Relaxed crystal structures

BaCrMnAs2 (Cccm), relaxed in r2SCAN:
{"group": "Cccm", "cell": {"a": 12.67, "b": 5.99, "c": 6.024}, "sites": [["Cr", "4a", 0, 0, 0.25], ["Mn", "4b", 0, 0.5, 0.25], ["Ba", "4e", 0.25, 0.25, 0], ["As", "8l", 0.6088, 0.2482, 0]]}

K2CrMnAs2 (Pccm), relaxed in r2SCAN:
{"group": "Pccm", "cell": {"a": 7.583, "b": 6.259, "c": 6.27}, "sites": [["Cr", "2e", 0, 0, 0.25], ["Mn", "2g", 0, 0.5, 0.25], ["As", "4q", 0.1752, 0.2515, 0], ["K", "4q", 0.3502, 0.7511, 0]]}

K2CrMnP2 (Pccm), relaxed in r2SCAN:
{"group": "Pccm", "cell": {"a": 7.442, "b": 6.04, "c": 6.05}, "sites": [["Cr", "2e", 0, 0, 0.25], ["Mn", "2g", 0, 0.5, 0.25], ["P", "4q", 0.1663, 0.2505, 0], ["K", "4q", 0.3528, 0.7505, 0]]}

CsMnCrTe2 (Cccm), relaxed in r2SCAN:
{"group": "Cccm", "cell": {"a": 15.893, "b": 6.27, "c": 6.405}, "sites": [["Cr", "4a", 0, 0, 0.25], ["Mn", "4b", 0, 0.5, 0.25], ["Cs", "4e", 0.25, 0.25, 0], ["Te", "8l", 0.6021, 0.2427, 0]]}

CsMnCrSe2 (Cccm), relaxed in r2SCAN:
{"group": "Cccm", "cell": {"a": 14.905, "b": 5.913, "c": 6.031}, "sites": [["Cr", "4a", 0, 0, 0.25], ["Mn", "4b", 0, 0.5, 0.25], ["Cs", "4e", 0.25, 0.25, 0], ["Se", "8l", 0.5987, 0.2413, 0]]}

CsMnCrS2 (Cccm), relaxed in r2SCAN:
{"group": "Cccm", "cell": {"a": 14.348, "b": 5.703, "c": 5.796}, "sites": [["Cr", "4a", 0, 0, 0.25], ["Mn", "4b", 0, 0.5, 0.25], ["Cs", "4e", 0.25, 0.25, 0], ["S", "8l", 0.5939, 0.2418, 0]]}

RbMnCrS2 (Cccm), relaxed in r2SCAN:
{"group": "Cccm", "cell": {"a": 13.773, "b": 5.628, "c": 5.73}, "sites": [["Cr", "4a", 0, 0, 0.25], ["Mn", "4b", 0, 0.5, 0.25], ["Rb", "4e", 0.25, 0.25, 0], ["S", "8l", 0.5999, 0.2421, 0]]}

CsMnCrSe2 (P42/mmc), relaxed in r2SCAN:
{"group": "P4_2/mmc", "cell": {"a": 4.218, "c": 14.913}, "sites": [["Cs", "2c", 0, 0.5, 0], ["Cr", "2e", 0, 0, 0.25], ["Mn", "2f", 0.5, 0.5, 0.25], ["Se", "4i", 0, 0.5, 0.3488]]}
